Relaxed surfaces of TaHfGe (I4/mmm)

Miller indices refer to the conventional cell with roughly a = 3.9 Å, c = 14.6 Å. A slab's termination, or an adsorbate's site, needn't be the most stable one. Unless it was free, the lattice is the bulk crystal's, which may come from another functional.

A (110) slab (8 Ge, 8 Hf and 8 Ta atoms), relaxed in RPBE with the first 12 atoms held:
24
Lattice="5.5233 0 0 -2.7617 7.4237 0 0 0 24.6658" pbc="T T F"
Ta 1.436 0 6.364
Ta 4.088 0 6.364
Ge 0 2.106 7.476
Ge 2.762 5.318 7.476
Hf 2.762 2.536 7.726
Hf 0 4.888 7.726
Ta 1.381 0 9.012
Ta 4.142 0 9.012
Ge 2.762 2.015 10.392
Hf 0 2.611 10.392
Hf 2.762 4.812 10.392
Ge 0 5.409 10.392
Ta 1.382 0 11.775
Ta 4.141 0 11.775
Ge 0 1.991 13.104
Hf 2.762 2.611 13.132
Hf 0 4.813 13.132
Ge 2.762 5.432 13.104
Ta 1.373 0 14.635
Ta 4.151 0 14.635
Hf 0 2.666 15.681
Hf 2.762 4.758 15.681
Ge 2.762 1.999 15.989
Ge 0 5.425 15.989

A (110) slab (8 Ge, 8 Hf and 8 Ta atoms), relaxed in RPBE with the first 12 atoms held:
24
Lattice="5.5233 0 0 -2.7617 7.4237 0 0 0 24.6658" pbc="T T F"
Ge 2.762 1.995 6.156
Ge 0 5.429 6.156
Hf 0 2.663 6.442
Hf 2.762 4.76 6.442
Ta 1.373 0 7.519
Ta 4.15 0 7.519
Ge 0 2.015 9.012
Hf 2.762 2.611 9.012
Hf 0 4.812 9.012
Ge 2.762 5.409 9.012
Ta 1.381 0 10.392
Ta 4.142 0 10.392
Ge 2.762 2.027 11.743
Ge 0 5.396 11.743
Hf 0 2.588 11.763
Hf 2.762 4.836 11.763
Ta 1.366 0 13.149
Ta 4.157 0 13.149
Hf 2.762 2.533 14.421
Hf 0 4.891 14.421
Ge 0 2.109 14.685
Ge 2.762 5.314 14.685
Ta 1.434 0 15.796
Ta 4.089 0 15.796

A (110) slab with H added as an adsorbate (16 Ge, 1 H, 16 Hf and 16 Ta atoms), relaxed in RPBE with the first 24 atoms held:
49
Lattice="2.7617 7.4237 0 -11.0467 0 0 0 0 24.6658" pbc="T T F"
Ge -8.285 1.995 6.156
Ge -2.762 1.995 6.156
Ge -5.523 5.429 6.156
Ge 0 5.429 6.156
Hf -5.523 2.663 6.442
Hf 0 2.663 6.442
Hf -8.285 4.76 6.442
Hf -2.762 4.76 6.442
Ta -9.673 0 7.519
Ta -6.897 0 7.519
Ta -4.15 0 7.519
Ta -1.373 0 7.519
Ge -5.523 2.015 9.012
Ge 0 2.015 9.012
Hf -8.285 2.611 9.012
Hf -2.762 2.611 9.012
Hf -5.523 4.812 9.012
Hf 0 4.812 9.012
Ge -8.285 5.409 9.012
Ge -2.762 5.409 9.012
Ta -9.666 0 10.392
Ta -6.904 0 10.392
Ta -4.142 0 10.392
Ta -1.381 0 10.392
Ge -8.287 2.029 11.745
Ge -2.76 2.026 11.744
Ge -5.525 5.398 11.744
Ge 0.003 5.395 11.745
Hf -5.524 2.59 11.761
Hf 0 2.584 11.77
Hf -8.285 4.839 11.77
Hf -2.761 4.834 11.761
Ta -6.889 0 13.125
Ta -4.158 0 13.125
Ta -9.672 -0.001 13.176
Ta -1.374 0.001 13.176
Hf -8.291 2.525 14.43
Hf -2.759 2.526 14.427
Hf -5.526 4.898 14.427
Hf 0.007 4.899 14.43
Ge -5.523 2.1 14.665
Ge -0.001 2.108 14.707
Ge -8.284 5.316 14.707
Ge -2.761 5.324 14.665
Ta -9.616 0.001 15.822
Ta -6.936 0 15.801
Ta -4.11 0 15.801
Ta 1.332 7.423 15.823
H -5.523 0 17.174

A (110) slab with H added as an adsorbate (16 Ge, 1 H, 16 Hf and 16 Ta atoms), relaxed in RPBE with the first 24 atoms held:
49
Lattice="2.7617 7.4237 0 -11.0467 0 0 0 0 24.6658" pbc="T T F"
Ta -9.611 0 6.364
Ta -6.959 0 6.364
Ta -4.088 0 6.364
Ta -1.436 0 6.364
Ge -5.523 2.106 7.476
Ge 0 2.106 7.476
Ge -8.285 5.318 7.476
Ge -2.762 5.318 7.476
Hf -8.285 2.536 7.726
Hf -2.762 2.536 7.726
Hf -5.523 4.888 7.726
Hf 0 4.888 7.726
Ta -9.666 0 9.012
Ta -6.904 0 9.012
Ta -4.142 0 9.012
Ta -1.381 0 9.012
Ge -8.285 2.015 10.392
Ge -2.762 2.015 10.392
Hf -5.523 2.611 10.392
Hf 0 2.611 10.392
Hf -8.285 4.812 10.392
Hf -2.762 4.812 10.392
Ge -5.523 5.409 10.392
Ge 0 5.409 10.392
Ta -1.383 0 11.772
Ta -6.902 7.422 11.771
Ta -4.15 7.422 11.784
Ta -1.374 7.423 11.784
Ge -5.524 1.988 13.103
Ge 0 1.989 13.097
Hf -8.287 2.616 13.128
Hf -2.761 2.614 13.13
Hf -5.522 4.813 13.127
Hf 0 4.811 13.128
Ge -8.285 5.441 13.106
Ge -2.761 5.436 13.106
Ta -9.668 0.009 14.639
Ta -1.377 0.01 14.643
Ta -6.887 0 14.654
Ta -4.159 0.005 14.656
Hf -5.525 2.678 15.674
Hf 0.004 2.664 15.681
Hf -8.295 4.746 15.679
Hf -2.751 4.761 15.682
H 0.001 0.494 15.99
Ge -8.265 2.01 15.975
Ge -2.778 2.018 15.986
Ge -5.524 5.425 15.982
Ge -0.002 5.428 15.971

A (110) slab with H added as an adsorbate (16 Ge, 1 H, 16 Hf and 16 Ta atoms), relaxed in RPBE with the first 24 atoms held:
49
Lattice="2.7617 7.4237 0 -11.0467 0 0 0 0 24.6658" pbc="T T F"
Ta -9.611 0 6.364
Ta -6.959 0 6.364
Ta -4.088 0 6.364
Ta -1.436 0 6.364
Ge -5.523 2.106 7.476
Ge 0 2.106 7.476
Ge -8.285 5.318 7.476
Ge -2.762 5.318 7.476
Hf -8.285 2.536 7.726
Hf -2.762 2.536 7.726
Hf -5.523 4.888 7.726
Hf 0 4.888 7.726
Ta -9.666 0 9.012
Ta -6.904 0 9.012
Ta -4.142 0 9.012
Ta -1.381 0 9.012
Ge -8.285 2.015 10.392
Ge -2.762 2.015 10.392
Hf -5.523 2.611 10.392
Hf 0 2.611 10.392
Hf -8.285 4.812 10.392
Hf -2.762 4.812 10.392
Ge -5.523 5.409 10.392
Ge 0 5.409 10.392
Ta -9.665 0 11.769
Ta -6.912 0 11.786
Ta -4.135 0 11.786
Ta -1.382 0 11.769
Ge -5.524 1.989 13.106
Ge 0 1.986 13.103
Hf -8.285 2.616 13.127
Hf -2.763 2.61 13.128
Hf -5.522 4.814 13.128
Hf 0 4.808 13.127
Ge -8.285 5.438 13.103
Ge -2.761 5.435 13.106
Ta -9.667 0.002 14.633
Ta 1.382 7.422 14.633
Ta -6.884 0.001 14.66
Ta -4.163 -0.001 14.66
Hf -5.53 2.674 15.678
Hf 0.007 2.656 15.685
Hf -2.755 4.75 15.678
Hf -8.292 4.767 15.685
H 0 0 16.04
Ge -8.274 2.013 15.971
Ge -2.771 2.004 15.986
Ge -5.514 5.419 15.986
Ge -0.011 5.41 15.971

A (110) slab (16 Ge, 16 Hf and 16 Ta atoms), relaxed in RPBE with the first 24 atoms held:
48
Lattice="2.7617 7.4237 0 -11.0467 0 0 0 0 24.6658" pbc="T T F"
Ge -8.285 1.995 6.156
Ge -2.762 1.995 6.156
Ge -5.523 5.429 6.156
Ge 0 5.429 6.156
Hf -5.523 2.663 6.442
Hf 0 2.663 6.442
Hf -8.285 4.76 6.442
Hf -2.762 4.76 6.442
Ta -9.673 0 7.519
Ta -6.897 0 7.519
Ta -4.15 0 7.519
Ta -1.373 0 7.519
Ge -5.523 2.015 9.012
Ge 0 2.015 9.012
Hf -8.285 2.611 9.012
Hf -2.762 2.611 9.012
Hf -5.523 4.812 9.012
Hf 0 4.812 9.012
Ge -8.285 5.409 9.012
Ge -2.762 5.409 9.012
Ta -9.666 0 10.392
Ta -6.904 0 10.392
Ta -4.142 0 10.392
Ta -1.381 0 10.392
Ge -8.285 2.026 11.743
Ge -2.762 2.025 11.743
Ge -5.523 5.398 11.743
Ge 0 5.398 11.743
Hf -5.524 2.589 11.765
Hf 0 2.589 11.765
Hf -8.285 4.834 11.765
Hf -2.761 4.835 11.765
Ta -9.68 0 13.149
Ta -6.89 0 13.15
Ta -4.157 0 13.15
Ta -1.367 0 13.149
Hf -8.287 2.535 14.42
Hf -2.762 2.534 14.42
Hf -5.523 4.889 14.42
Hf 0.002 4.889 14.42
Ge -5.524 2.107 14.688
Ge 0 2.108 14.687
Ge -8.285 5.316 14.687
Ge -2.761 5.317 14.688
Ta -9.61 0 15.796
Ta -6.957 0 15.798
Ta -4.088 0 15.797
Ta -1.435 0 15.796

A (110) slab with N added as an adsorbate (16 Ge, 16 Hf, 1 N and 16 Ta atoms), relaxed in RPBE with the first 24 atoms held:
49
Lattice="2.7617 7.4237 0 -11.0467 0 0 0 0 24.6658" pbc="T T F"
Ge -8.285 1.995 6.156
Ge -2.762 1.995 6.156
Ge -5.523 5.429 6.156
Ge 0 5.429 6.156
Hf -5.523 2.663 6.442
Hf 0 2.663 6.442
Hf -8.285 4.76 6.442
Hf -2.762 4.76 6.442
Ta -9.673 0 7.519
Ta -6.897 0 7.519
Ta -4.15 0 7.519
Ta -1.373 0 7.519
Ge -5.523 2.015 9.012
Ge 0 2.015 9.012
Hf -8.285 2.611 9.012
Hf -2.762 2.611 9.012
Hf -5.523 4.812 9.012
Hf 0 4.812 9.012
Ge -8.285 5.409 9.012
Ge -2.762 5.409 9.012
Ta -9.666 0 10.392
Ta -6.904 0 10.392
Ta -4.142 0 10.392
Ta -1.381 0 10.392
Ge -8.292 2.038 11.746
Hf -2.767 4.827 11.742
Ge 0.005 5.412 11.738
Ge -2.758 2.018 11.754
Hf -5.527 2.598 11.759
Hf -0.013 2.591 11.767
Hf -8.289 4.84 11.758
Ge -5.523 5.397 11.786
Ta -4.192 0.016 13.096
Ta -6.945 7.422 13.118
Ta -6.918 0.02 13.162
Ta -1.405 0.007 13.263
Hf -2.713 2.571 14.427
Hf 0.06 4.854 14.398
Hf -8.26 2.501 14.453
Hf -5.458 4.938 14.607
Ge -8.289 5.311 14.629
Ge -2.643 5.345 14.584
Ge -5.473 2.109 14.705
Ge 0.022 2.108 14.709
Ta -3.74 0.001 15.694
Ta -6.867 7.379 15.772
Ta -3.909 7.353 15.807
Ta 1.458 7.396 16.021
N -5.408 6.199 16.371

A (110) slab (16 Ge, 16 Hf and 16 Ta atoms), relaxed in RPBE with the first 24 atoms held:
48
Lattice="2.7617 7.4237 0 -11.0467 0 0 0 0 24.6658" pbc="T T F"
Ge -8.285 1.995 6.156
Ge -2.762 1.995 6.156
Ge -5.523 5.429 6.156
Ge 0 5.429 6.156
Hf -5.523 2.663 6.442
Hf 0 2.663 6.442
Hf -8.285 4.76 6.442
Hf -2.762 4.76 6.442
Ta -9.673 0 7.519
Ta -6.897 0 7.519
Ta -4.15 0 7.519
Ta -1.373 0 7.519
Ge -5.523 2.015 9.012
Ge 0 2.015 9.012
Hf -8.285 2.611 9.012
Hf -2.762 2.611 9.012
Hf -5.523 4.812 9.012
Hf 0 4.812 9.012
Ge -8.285 5.409 9.012
Ge -2.762 5.409 9.012
Ta -9.666 0 10.392
Ta -6.904 0 10.392
Ta -4.142 0 10.392
Ta -1.381 0 10.392
Ge -8.264 2.023 11.743
Ge -2.741 2.023 11.743
Ge -5.501 5.4 11.742
Ge 0.022 5.4 11.742
Hf -5.51 2.589 11.768
Hf 0.013 2.59 11.769
Hf -8.271 4.834 11.769
Hf -2.748 4.834 11.768
Ta -9.67 0 13.105
Ta -4.147 -0.001 13.103
Ta -6.891 0 13.23
Ta -1.368 0 13.231
Hf -8.164 2.553 14.419
Hf -2.64 2.553 14.419
Hf -5.401 4.869 14.418
Hf 0.123 4.869 14.417
Ge -5.401 2.092 14.671
Ge 0.122 2.092 14.671
Ge -8.163 5.331 14.672
Ge -2.639 5.33 14.671
Ta -9.168 0 15.675
Ta -0.882 7.422 15.674
Ta -1.079 0 15.91
Ta -3.839 7.423 15.906

A (110) slab with H added as an adsorbate (16 Ge, 1 H, 16 Hf and 16 Ta atoms), relaxed in RPBE with the first 24 atoms held:
49
Lattice="2.7617 7.4237 0 -11.0467 0 0 0 0 24.6658" pbc="T T F"
Ge -8.285 1.995 6.156
Ge -2.762 1.995 6.156
Ge -5.523 5.429 6.156
Ge 0 5.429 6.156
Hf -5.523 2.663 6.442
Hf 0 2.663 6.442
Hf -8.285 4.76 6.442
Hf -2.762 4.76 6.442
Ta -9.673 0 7.519
Ta -6.897 0 7.519
Ta -4.15 0 7.519
Ta -1.373 0 7.519
Ge -5.523 2.015 9.012
Ge 0 2.015 9.012
Hf -8.285 2.611 9.012
Hf -2.762 2.611 9.012
Hf -5.523 4.812 9.012
Hf 0 4.812 9.012
Ge -8.285 5.409 9.012
Ge -2.762 5.409 9.012
Ta -9.666 0 10.392
Ta -6.904 0 10.392
Ta -4.142 0 10.392
Ta -1.381 0 10.392
Ge -8.272 2.028 11.743
Ge -2.744 2.022 11.747
Ge -5.509 5.396 11.74
Ge 0.019 5.401 11.747
Hf -5.513 2.586 11.764
Hf 0.009 2.588 11.769
Hf -8.276 4.837 11.767
Hf -2.751 4.835 11.766
Ta -4.155 0.001 13.115
Ta -6.909 7.422 13.119
Ta -6.905 0 13.187
Ta 1.398 7.423 13.229
Hf -8.171 2.531 14.43
Hf -2.639 2.538 14.427
Hf -5.405 4.89 14.424
Hf 0.122 4.883 14.428
Ge -5.404 2.098 14.653
Ge 0.119 2.094 14.691
Ge -8.165 5.324 14.689
Ge -2.641 5.328 14.657
Ta -3.722 0.001 15.732
Ta -6.455 7.421 15.701
Ta -6.561 0.002 15.889
Ta 1.657 7.421 15.902
H -5.084 0.01 17.196
